Relaxed point defects in GaAl3O6 (R3)

Each is one defect in a periodic cell, named by the atoms that it adds and removes. Nearby atoms may have rearranged, and its site needn't be the most stable one. Unless it was free, the lattice is the bulk crystal's, which may come from another functional.

One interstitial Au atom (Al24AuGa8O48, charge +3), loosely relaxed in r2SCAN:
81
Lattice="-4.816 -8.3416 0 -9.632 0 0 -4.816 -2.7805 -8.7358" pbc="T T T"
Ga -9.477 -8.398 -8.466
Ga -7.242 -4.163 -8.403
Ga -12.057 -4.02 -8.396
Ga -14.574 -8.381 -8.305
O -8.644 -9.85 -7.666
O -13.439 -9.758 -7.665
O -8.924 -6.761 -7.697
O -13.775 -4.32 -7.654
O -9.01 -4.29 -7.679
O -16.28 -8.436 -7.627
O -11.278 -8.409 -7.624
O -11.228 -5.588 -7.575
O -6.3 -5.608 -7.623
O -11.225 -2.551 -7.647
O -6.448 -2.593 -7.641
O -13.839 -6.875 -7.364
Al -9.631 -2.775 -6.769
Al -4.805 -2.784 -6.77
Al -7.269 -6.944 -6.749
Al -12.05 -9.769 -6.267
Al -16.862 -9.719 -6.287
Al -12.15 -6.941 -6.346
Al -9.639 -5.566 -6.311
Al -14.507 -5.563 -6.231
O -15.169 -9.807 -5.501
O -10.362 -9.786 -5.533
O -8.022 -8.234 -5.503
O -7.985 -5.658 -5.548
O -10.413 -4.081 -5.533
O -5.582 -4.036 -5.54
O -12.941 -2.796 -5.513
O -8.159 -2.819 -5.547
O -12.783 -8.316 -5.394
O -15.413 -6.98 -5.443
O -10.558 -6.932 -5.436
O -12.838 -5.629 -5.364
Al -7.234 -4.19 -4.812
Al -14.463 -8.348 -4.598
Al -9.631 -8.34 -4.624
Al -12.018 -4.137 -4.617
Ga -7.216 -6.98 -4.057
Ga -9.611 -2.767 -4.064
Ga -4.761 -2.767 -4.081
Ga -12.003 -6.913 -3.836
O -6.355 -5.388 -3.409
O -6.549 -2.799 -3.392
O -6.238 -8.401 -3.251
O -8.624 -4.25 -3.338
O -3.781 -4.209 -3.308
O -11.319 -2.88 -3.272
O -4.026 -1.213 -3.27
O -11.025 -8.378 -3.244
O -13.76 -7.082 -3.245
O -8.924 -7.036 -3.241
O -11.205 -5.35 -3.238
O -8.837 -1.242 -3.231
Al -4.738 -5.55 -2.461
Al -9.597 -5.54 -2.393
Al -7.072 -4.148 -2.362
Al -2.378 -1.39 -2.412
Al -7.182 -1.339 -2.438
Al -11.98 -4.159 -1.953
Al -14.438 -8.339 -1.934
Al -9.602 -8.336 -1.94
O -5.364 -4.15 -1.377
O -12.889 -5.59 -1.155
O -7.988 -5.626 -1.21
O -7.957 -8.459 -1.124
O -12.744 -8.437 -1.133
O -10.344 -6.83 -1.103
O -5.55 -6.807 -1.114
O -10.289 -4.274 -1.067
O -8.04 -2.746 -1.148
O -3.073 -2.672 -1.144
O -10.535 -1.369 -1.105
O -5.751 -1.425 -1.115
Al -4.684 -2.74 -0.367
Al -7.18 -7.082 -0.274
Al -12.005 -6.949 -0.268
Al -9.753 -2.727 -0.21
Au -7.244 -4.199 -0.017

One interstitial Au atom (Al24AuGa8O48, charge +1), loosely relaxed in r2SCAN:
81
Lattice="-4.816 -8.3416 0 -9.632 0 0 -4.816 -2.7805 -8.7358" pbc="T T T"
Ga -14.456 -8.357 -8.41
Ga -7.165 -4.165 -8.399
Ga -12.04 -4.089 -8.378
Ga -9.517 -8.452 -8.33
O -8.877 -6.769 -7.68
O -8.957 -4.3 -7.677
O -8.618 -9.871 -7.617
O -13.467 -9.797 -7.648
O -16.199 -8.448 -7.646
O -13.663 -6.822 -7.585
O -6.245 -5.648 -7.643
O -13.78 -4.309 -7.645
O -11.218 -2.575 -7.64
O -6.423 -2.635 -7.624
O -11.311 -8.581 -7.457
O -11.251 -5.425 -7.256
Al -7.223 -6.964 -6.765
Al -9.616 -2.786 -6.77
Al -4.795 -2.818 -6.727
Al -12.111 -6.964 -6.472
Al -12.029 -9.775 -6.251
Al -16.833 -9.749 -6.291
Al -14.458 -5.586 -6.296
Al -9.655 -5.555 -6.287
O -10.341 -9.864 -5.455
O -15.17 -9.808 -5.493
O -8.001 -8.26 -5.506
O -15.369 -6.991 -5.487
O -7.966 -5.671 -5.542
O -5.573 -4.096 -5.517
O -10.364 -4.043 -5.461
O -12.923 -2.823 -5.505
O -8.143 -2.826 -5.542
O -12.806 -8.293 -5.409
O -10.539 -6.982 -5.43
O -12.855 -5.697 -5.362
Al -7.226 -4.192 -4.759
Al -14.464 -8.352 -4.597
Al -9.628 -8.377 -4.608
Al -12.019 -4.18 -4.637
Ga -7.233 -6.972 -4.067
Ga -9.634 -2.77 -4.067
Ga -4.809 -2.812 -4.021
Ga -12.036 -6.965 -3.913
O -8.713 -4.296 -3.368
O -6.636 -2.856 -3.394
O -6.259 -8.388 -3.255
O -8.956 -7.092 -3.276
O -11.238 -5.402 -3.251
O -6.439 -5.397 -3.338
O -3.762 -4.251 -3.342
O -11.336 -2.885 -3.27
O -8.873 -1.212 -3.272
O -11.063 -8.428 -3.243
O -13.788 -7.074 -3.227
O -4.031 -1.251 -3.241
Al -9.634 -5.604 -2.394
Al -4.772 -5.543 -2.447
Al -7.246 -1.386 -2.403
Al -2.366 -1.391 -2.4
Al -7.316 -4.165 -2.261
Al -11.989 -4.184 -1.964
Al -9.617 -8.352 -1.939
Al -14.441 -8.32 -1.919
O -5.255 -3.982 -1.606
O -8.147 -5.644 -1.181
O -8.086 -2.655 -1.243
O -7.952 -8.452 -1.117
O -12.762 -8.416 -1.113
O -10.387 -6.868 -1.132
O -5.572 -6.775 -1.085
O -12.929 -5.582 -1.112
O -10.333 -4.275 -1.117
O -3.019 -2.668 -1.141
O -10.518 -1.366 -1.109
O -5.737 -1.405 -1.092
Al -4.603 -2.687 -0.39
Al -11.997 -6.953 -0.255
Al -9.65 -2.769 -0.267
Al -7.23 -7.004 -0.237
Au -6.581 -4.091 -0.095

One interstitial Au atom (Al24AuGa8O48, charge -1), loosely relaxed in r2SCAN:
81
Lattice="-4.816 -8.3416 0 -9.632 0 0 -4.816 -2.7805 -8.7358" pbc="T T T"
Ga -7.219 -4.186 -8.467
Ga -9.573 -8.373 -8.447
Ga -14.377 -8.332 -8.258
Ga -12.038 -4.201 -8.283
O -13.419 -9.921 -7.753
O -8.579 -9.789 -7.71
O -11.338 -8.465 -7.699
O -8.8 -6.785 -7.713
O -13.647 -6.713 -7.707
O -11.056 -5.65 -7.662
O -6.256 -5.612 -7.658
O -8.942 -4.3 -7.67
O -11.206 -2.61 -7.714
O -6.387 -2.644 -7.737
O -16.13 -8.414 -7.603
O -13.773 -4.336 -7.599
Al -4.739 -2.803 -6.868
Al -7.192 -6.939 -6.788
Al -9.605 -2.8 -6.791
Al -12.021 -6.977 -6.74
Al -12.029 -9.796 -6.529
Al -16.82 -9.724 -6.412
Al -9.592 -5.555 -6.368
Al -14.425 -5.57 -6.307
O -13.125 -8.281 -5.933
O -10.129 -9.879 -5.735
O -10.44 -6.95 -5.646
O -12.866 -2.837 -5.572
O -8.103 -2.836 -5.558
O -15.18 -9.855 -5.525
O -7.919 -8.23 -5.536
O -15.376 -6.921 -5.501
O -12.74 -5.684 -5.471
O -7.952 -5.647 -5.518
O -10.374 -4.08 -5.54
O -5.559 -4.078 -5.513
Al -9.537 -8.295 -4.783
Al -14.489 -8.317 -4.699
Al -12.012 -4.175 -4.657
Al -7.199 -4.186 -4.649
Au -11.705 -9.073 -4.242
Ga -7.25 -6.932 -4.058
Ga -9.663 -2.804 -4.073
Ga -4.768 -2.789 -4.126
Ga -12.028 -6.84 -3.785
O -6.313 -8.402 -3.311
O -13.868 -7.068 -3.292
O -9.028 -7.049 -3.292
O -6.442 -5.397 -3.308
O -11.187 -5.29 -3.272
O -3.834 -4.252 -3.317
O -8.647 -4.217 -3.31
O -6.506 -2.954 -3.291
O -11.416 -2.86 -3.326
O -4.096 -1.185 -3.316
O -8.989 -1.274 -3.202
Al -4.821 -5.557 -2.422
Al -2.463 -1.386 -2.44
Al -9.572 -5.492 -2.317
O -11.422 -7.846 -2.186
Al -7.319 -1.327 -2.08
Al -14.545 -8.364 -1.952
Al -7.173 -4.155 -1.979
Al -12.017 -4.141 -1.964
Al -9.659 -8.258 -1.878
O -7.957 -8.426 -1.19
O -5.586 -6.842 -1.17
O -12.906 -5.604 -1.197
O -8.03 -5.527 -1.177
O -5.507 -4.271 -1.16
O -10.36 -4.168 -1.174
O -3.2 -2.678 -1.178
O -7.968 -2.728 -1.111
O -10.614 -1.435 -1.148
O -5.714 -1.434 -1.083
O -13.076 -8.581 -0.881
O -10.142 -6.64 -0.932
Al -11.947 -7.054 -0.498
Al -7.219 -6.939 -0.36
Al -9.636 -2.776 -0.277
Al -4.807 -2.811 -0.282

One interstitial Au atom (Al24AuGa8O48, charge -3), loosely relaxed in r2SCAN:
81
Lattice="-4.816 -8.3416 0 -9.632 0 0 -4.816 -2.7805 -8.7358" pbc="T T T"
Au -16.792 -7.707 -8.687
Ga -12.042 -4.165 -8.394
Ga -7.231 -4.111 -8.444
Ga -9.517 -8.315 -8.328
Ga -14.526 -8.337 -8.141
O -13.445 -9.818 -7.652
O -11.352 -8.42 -7.657
O -8.964 -4.196 -7.696
O -11.224 -2.553 -7.683
O -6.42 -2.564 -7.682
O -13.649 -6.674 -7.601
O -11.115 -5.589 -7.619
O -6.268 -5.514 -7.601
O -13.786 -4.235 -7.646
O -8.626 -9.885 -7.546
O -8.949 -6.573 -7.43
Al -4.832 -2.754 -6.758
Al -12.055 -6.942 -6.708
Al -9.597 -2.787 -6.731
O -15.702 -8.392 -6.565
Al -7.236 -6.825 -6.493
Al -16.857 -9.741 -6.256
Al -12.048 -9.719 -6.336
Al -14.436 -5.465 -6.318
Al -9.692 -5.537 -6.227
O -12.894 -8.262 -5.595
O -10.418 -4.073 -5.568
O -10.389 -9.783 -5.5
O -10.626 -6.953 -5.466
O -12.799 -5.618 -5.472
O -5.578 -3.986 -5.502
O -12.96 -2.803 -5.484
O -8.063 -2.808 -5.541
O -8.099 -8.199 -5.436
O -8.022 -5.558 -5.4
O -5.785 -6.597 -5.303
O -10.301 -1.728 -5.33
Al -14.628 -8.298 -4.93
Al -12.019 -4.16 -4.711
Al -9.719 -8.292 -4.628
Al -7.213 -4.119 -4.613
Ga -4.812 -2.77 -4.065
Ga -7.237 -6.902 -3.919
Ga -9.652 -2.815 -3.932
Ga -12.147 -6.867 -3.815
O -13.972 -7.237 -3.479
O -11.099 -5.275 -3.468
O -6.351 -8.473 -3.358
O -11.491 -2.831 -3.374
O -11.139 -8.427 -3.317
O -8.978 -7.049 -3.29
O -8.59 -4.227 -3.311
O -3.879 -4.241 -3.32
O -6.533 -2.865 -3.29
O -4.085 -1.211 -3.277
O -6.437 -5.338 -3.233
O -8.846 -1.329 -3.191
Al -4.813 -5.636 -2.41
Al -7.23 -1.435 -2.389
Al -2.447 -1.391 -2.399
Al -9.599 -5.538 -2.344
Al -12.01 -4.148 -2.18
Al -14.489 -8.403 -2.082
Al -9.61 -8.39 -1.987
O -12.716 -6.092 -1.964
Al -7.19 -4.168 -1.93
O -10.257 -3.963 -1.532
O -10.367 -6.973 -1.319
O -12.83 -8.557 -1.154
O -7.947 -8.403 -1.163
O -5.601 -6.911 -1.237
O -8.094 -5.567 -1.167
O -5.534 -4.195 -1.172
O -3.205 -2.64 -1.168
O -7.94 -2.707 -1.093
O -10.57 -1.387 -1.143
O -5.729 -1.407 -1.133
Al -11.988 -7.138 -0.55
Al -7.201 -6.9 -0.288
Al -9.62 -2.792 -0.305
Al -4.82 -2.78 -0.213

One interstitial Au atom (Al24AuGa8O48, charge -2, atomic moments summing to 0.9 μB), loosely relaxed in r2SCAN:
81
Lattice="-4.816 -8.3416 0 -9.632 0 0 -4.816 -2.7805 -8.7358" pbc="T T T"
Au -16.819 -7.677 -8.671
Ga -12.043 -4.157 -8.399
Ga -7.233 -4.116 -8.44
Ga -9.588 -8.329 -8.327
Ga -14.495 -8.372 -8.221
O -13.451 -9.836 -7.653
O -11.374 -8.427 -7.652
O -8.97 -4.22 -7.68
O -6.426 -2.571 -7.671
O -11.241 -2.54 -7.691
O -8.647 -9.855 -7.586
O -13.673 -6.702 -7.634
O -11.125 -5.59 -7.626
O -6.272 -5.514 -7.594
O -13.786 -4.243 -7.648
O -8.983 -6.622 -7.459
Al -4.831 -2.756 -6.761
O -15.664 -8.383 -6.663
Al -12.069 -6.942 -6.718
Al -9.615 -2.786 -6.735
Al -7.221 -6.827 -6.485
Al -16.842 -9.727 -6.273
Al -12.053 -9.725 -6.324
Al -14.447 -5.474 -6.318
Al -9.701 -5.539 -6.242
O -12.882 -8.257 -5.583
O -10.421 -4.067 -5.567
O -10.387 -9.781 -5.498
O -10.623 -6.958 -5.466
O -12.802 -5.619 -5.493
O -5.584 -3.992 -5.5
O -12.961 -2.791 -5.508
O -8.083 -2.808 -5.522
O -8.064 -8.204 -5.444
O -8.032 -5.568 -5.412
O -5.783 -6.627 -5.298
O -10.328 -1.701 -5.341
Al -14.607 -8.304 -4.916
Al -12.027 -4.152 -4.718
Al -9.701 -8.295 -4.625
Al -7.214 -4.129 -4.609
Ga -4.812 -2.76 -4.069
Ga -9.638 -2.804 -3.967
Ga -12.131 -6.879 -3.865
Ga -7.238 -6.912 -3.916
O -13.95 -7.217 -3.467
O -11.111 -5.29 -3.464
O -11.466 -2.842 -3.359
O -6.333 -8.457 -3.335
O -11.123 -8.408 -3.29
O -8.979 -7.047 -3.28
O -8.6 -4.224 -3.301
O -3.877 -4.237 -3.337
O -6.525 -2.875 -3.271
O -4.077 -1.205 -3.279
O -6.448 -5.348 -3.22
O -8.842 -1.312 -3.211
Al -4.808 -5.64 -2.451
Al -9.595 -5.53 -2.372
Al -7.229 -1.427 -2.393
Al -2.439 -1.392 -2.404
Al -12.011 -4.162 -2.184
Al -14.478 -8.399 -2.071
Al -9.611 -8.372 -1.976
O -12.737 -6.051 -1.918
Al -7.184 -4.174 -1.918
O -10.254 -4.015 -1.464
O -12.822 -8.542 -1.156
O -7.943 -8.403 -1.16
O -10.341 -6.925 -1.246
O -5.573 -6.888 -1.196
O -3.21 -2.638 -1.17
O -8.111 -5.568 -1.132
O -5.497 -4.246 -1.135
O -7.93 -2.706 -1.099
O -10.565 -1.393 -1.142
O -5.726 -1.399 -1.13
Al -12.016 -7.102 -0.528
Al -7.202 -6.922 -0.275
Al -9.605 -2.772 -0.303
Al -4.826 -2.766 -0.219

One interstitial Au atom (Al24AuGa8O48, atomic moments summing to 0.9 μB), loosely relaxed in r2SCAN:
81
Lattice="-4.816 -8.3416 0 -9.632 0 0 -4.816 -2.7805 -8.7358" pbc="T T T"
Ga -7.221 -4.187 -8.455
Ga -9.608 -8.358 -8.432
Ga -14.412 -8.326 -8.367
Ga -12.026 -4.187 -8.309
O -13.485 -9.911 -7.787
O -8.607 -9.783 -7.684
O -11.372 -8.468 -7.699
O -8.822 -6.794 -7.675
O -13.667 -6.72 -7.716
O -6.259 -5.611 -7.656
O -8.949 -4.305 -7.661
O -11.234 -2.609 -7.655
O -6.404 -2.629 -7.714
O -16.152 -8.437 -7.632
O -11.062 -5.649 -7.64
O -13.773 -4.305 -7.623
Al -12.05 -6.967 -6.769
Al -7.194 -6.939 -6.783
Al -9.632 -2.817 -6.781
Al -4.754 -2.801 -6.831
Al -12.118 -9.805 -6.589
Al -16.822 -9.74 -6.347
Al -14.436 -5.557 -6.319
Al -9.604 -5.559 -6.341
O -13.165 -8.241 -5.931
O -10.06 -9.858 -5.663
O -10.479 -6.953 -5.567
O -8.132 -2.855 -5.573
O -15.178 -9.851 -5.497
O -7.885 -8.226 -5.529
O -15.379 -6.909 -5.501
O -12.752 -5.668 -5.479
O -7.953 -5.648 -5.508
O -10.381 -4.084 -5.519
O -5.565 -4.06 -5.506
O -12.868 -2.841 -5.543
Al -9.473 -8.289 -4.751
Al -14.51 -8.307 -4.685
Al -12.008 -4.162 -4.644
Al -7.209 -4.179 -4.646
Au -11.726 -9.096 -4.416
Ga -7.212 -6.91 -4.051
Ga -9.652 -2.792 -4.058
Ga -4.761 -2.791 -4.092
Ga -12.045 -6.801 -3.895
O -6.283 -8.393 -3.302
O -13.833 -7.062 -3.292
O -8.978 -7.049 -3.302
O -6.433 -5.374 -3.287
O -11.203 -5.299 -3.271
O -8.646 -4.218 -3.298
O -3.831 -4.247 -3.296
O -11.399 -2.861 -3.3
O -4.085 -1.177 -3.3
O -6.511 -2.914 -3.248
O -8.939 -1.272 -3.18
O -11.255 -8.065 -2.6
Al -4.81 -5.552 -2.403
Al -9.597 -5.527 -2.363
Al -2.428 -1.379 -2.428
Al -7.263 -1.38 -2.133
Al -7.194 -4.165 -1.961
Al -12.022 -4.145 -1.951
Al -14.481 -8.352 -1.942
Al -9.626 -8.303 -1.884
O -7.94 -8.432 -1.184
O -5.574 -6.844 -1.163
O -12.915 -5.594 -1.172
O -8.091 -5.558 -1.171
O -10.355 -4.209 -1.156
O -3.186 -2.676 -1.159
O -5.524 -4.271 -1.134
O -7.968 -2.714 -1.098
O -10.571 -1.414 -1.132
O -5.706 -1.427 -1.056
O -12.907 -8.481 -0.963
O -10.295 -6.743 -1.022
Al -7.215 -6.95 -0.378
Al -12.004 -6.959 -0.29
Al -9.634 -2.776 -0.274
Al -4.803 -2.807 -0.26

One interstitial Au atom (Al24AuGa8O48, charge +2, atomic moments summing to 0.9 μB), loosely relaxed in r2SCAN:
81
Lattice="-4.816 -8.3416 0 -9.632 0 0 -4.816 -2.7805 -8.7358" pbc="T T T"
Ga -14.358 -8.374 -8.451
Ga -12.075 -4.164 -8.407
Ga -7.238 -4.056 -8.402
Ga -9.771 -8.38 -8.323
O -13.482 -9.834 -7.66
O -8.643 -9.757 -7.682
O -13.724 -6.763 -7.672
O -13.815 -4.272 -7.66
O -11.272 -2.599 -7.655
O -16.118 -8.432 -7.59
O -11.469 -8.438 -7.63
O -11.112 -5.611 -7.637
O -6.332 -5.551 -7.559
O -8.968 -4.32 -7.646
O -6.427 -2.559 -7.645
O -9.015 -6.899 -7.33
Al -12.084 -6.942 -6.752
Al -9.631 -2.785 -6.775
Al -4.82 -2.763 -6.769
Al -7.263 -6.939 -6.41
Al -16.852 -9.739 -6.3
Al -12.056 -9.724 -6.296
Al -14.463 -5.547 -6.308
Al -9.676 -5.565 -6.24
O -12.965 -2.792 -5.551
O -15.178 -9.807 -5.515
O -10.361 -9.8 -5.512
O -12.837 -8.243 -5.506
O -10.601 -6.979 -5.455
O -12.798 -5.647 -5.544
O -5.58 -4.058 -5.496
O -10.399 -4.042 -5.541
O -8.127 -2.803 -5.508
O -7.954 -8.292 -5.402
O -15.356 -6.934 -5.429
O -7.997 -5.632 -5.389
Al -12.053 -4.17 -4.809
Al -14.448 -8.351 -4.621
Al -9.643 -8.343 -4.615
Al -7.206 -4.147 -4.611
Ga -12.043 -6.985 -4.064
Ga -9.596 -2.776 -4.078
Ga -4.803 -2.771 -4.063
Ga -7.196 -6.937 -3.875
O -11.151 -5.407 -3.426
O -11.372 -2.846 -3.359
O -11.073 -8.404 -3.26
O -13.777 -7.077 -3.29
O -8.952 -7.078 -3.258
O -3.811 -4.258 -3.342
O -8.614 -4.217 -3.298
O -6.516 -2.886 -3.257
O -8.854 -1.23 -3.272
O -4.044 -1.222 -3.269
O -6.237 -8.409 -3.245
O -6.405 -5.364 -3.237
Al -9.549 -5.566 -2.441
Al -4.784 -5.577 -2.409
Al -7.219 -1.393 -2.406
Al -2.409 -1.372 -2.419
Al -11.891 -4.232 -2.345
Al -14.45 -8.357 -1.943
Al -9.634 -8.335 -1.947
Al -7.181 -4.164 -1.94
O -12.835 -5.751 -1.363
O -10.201 -4.209 -1.296
O -3.316 -2.578 -1.194
O -12.801 -8.474 -1.132
O -7.951 -8.41 -1.135
O -10.375 -6.824 -1.122
O -5.559 -6.844 -1.111
O -8.085 -5.589 -1.148
O -5.473 -4.274 -1.068
O -7.93 -2.684 -1.129
O -10.575 -1.437 -1.117
O -5.759 -1.35 -1.12
Al -12.021 -7.069 -0.303
Al -7.219 -6.953 -0.265
Al -9.556 -2.757 -0.309
Al -4.948 -2.688 -0.246
Au -2.593 -4.189 -0.099

One interstitial Au atom (Al24AuGa8O48, charge +4, atomic moments summing to 0.9 μB), loosely relaxed in r2SCAN:
81
Lattice="-4.816 -8.3416 0 -9.632 0 0 -4.816 -2.7805 -8.7358" pbc="T T T"
Ga -9.457 -8.41 -8.419
Ga -7.225 -4.162 -8.402
Ga -12.053 -3.995 -8.392
Ga -14.584 -8.422 -8.349
O -8.631 -9.863 -7.655
O -13.426 -9.753 -7.672
O -8.919 -6.754 -7.689
O -13.767 -4.335 -7.668
O -8.991 -4.287 -7.663
O -16.273 -8.437 -7.639
O -11.262 -8.374 -7.599
O -11.224 -5.581 -7.565
O -6.263 -5.623 -7.64
O -6.438 -2.585 -7.642
O -11.212 -2.542 -7.648
O -13.732 -6.907 -7.46
Al -7.245 -6.946 -6.761
Al -9.623 -2.772 -6.768
Al -4.8 -2.788 -6.766
Al -12.048 -9.772 -6.258
Al -16.853 -9.725 -6.279
Al -12.083 -6.946 -6.303
Al -9.605 -5.559 -6.282
Al -14.477 -5.544 -6.255
O -7.947 -5.662 -5.551
O -15.161 -9.809 -5.502
O -10.357 -9.78 -5.535
O -8.003 -8.229 -5.503
O -15.357 -6.983 -5.5
O -10.418 -4.085 -5.537
O -5.571 -4.035 -5.547
O -12.942 -2.804 -5.505
O -8.159 -2.818 -5.549
O -12.771 -8.311 -5.389
O -10.521 -6.919 -5.411
O -12.836 -5.634 -5.374
Al -7.221 -4.18 -4.832
Al -14.456 -8.349 -4.604
Al -9.616 -8.342 -4.616
Al -12.027 -4.144 -4.61
Ga -7.215 -6.979 -4.073
Ga -9.63 -2.764 -4.073
Ga -4.772 -2.762 -4.079
Ga -12.019 -6.928 -3.805
O -6.37 -5.39 -3.401
O -8.661 -4.265 -3.364
O -6.561 -2.813 -3.389
O -6.24 -8.395 -3.265
O -3.837 -4.208 -3.26
O -11.34 -2.887 -3.273
O -4.032 -1.21 -3.271
O -11.022 -8.383 -3.242
O -13.775 -7.086 -3.241
O -8.917 -7.03 -3.231
O -11.245 -5.35 -3.238
O -8.84 -1.252 -3.227
Al -4.771 -5.574 -2.445
Al -9.634 -5.543 -2.418
Al -7.153 -4.158 -2.391
Al -2.387 -1.387 -2.423
Al -7.181 -1.342 -2.442
Al -14.443 -8.339 -1.941
Al -9.604 -8.338 -1.941
Al -12.006 -4.156 -1.947
O -5.485 -4.134 -1.29
O -7.98 -5.596 -1.194
O -8.047 -2.769 -1.161
O -7.961 -8.462 -1.126
O -12.751 -8.438 -1.134
O -10.358 -6.829 -1.118
O -5.556 -6.797 -1.103
O -12.927 -5.579 -1.142
O -10.299 -4.279 -1.081
O -3.092 -2.671 -1.137
O -10.548 -1.361 -1.12
O -5.759 -1.424 -1.103
Al -7.182 -7.094 -0.277
Al -12.017 -6.949 -0.272
Al -9.767 -2.718 -0.257
Al -4.677 -2.7 -0.325
Au -7.221 -4.178 -0.008
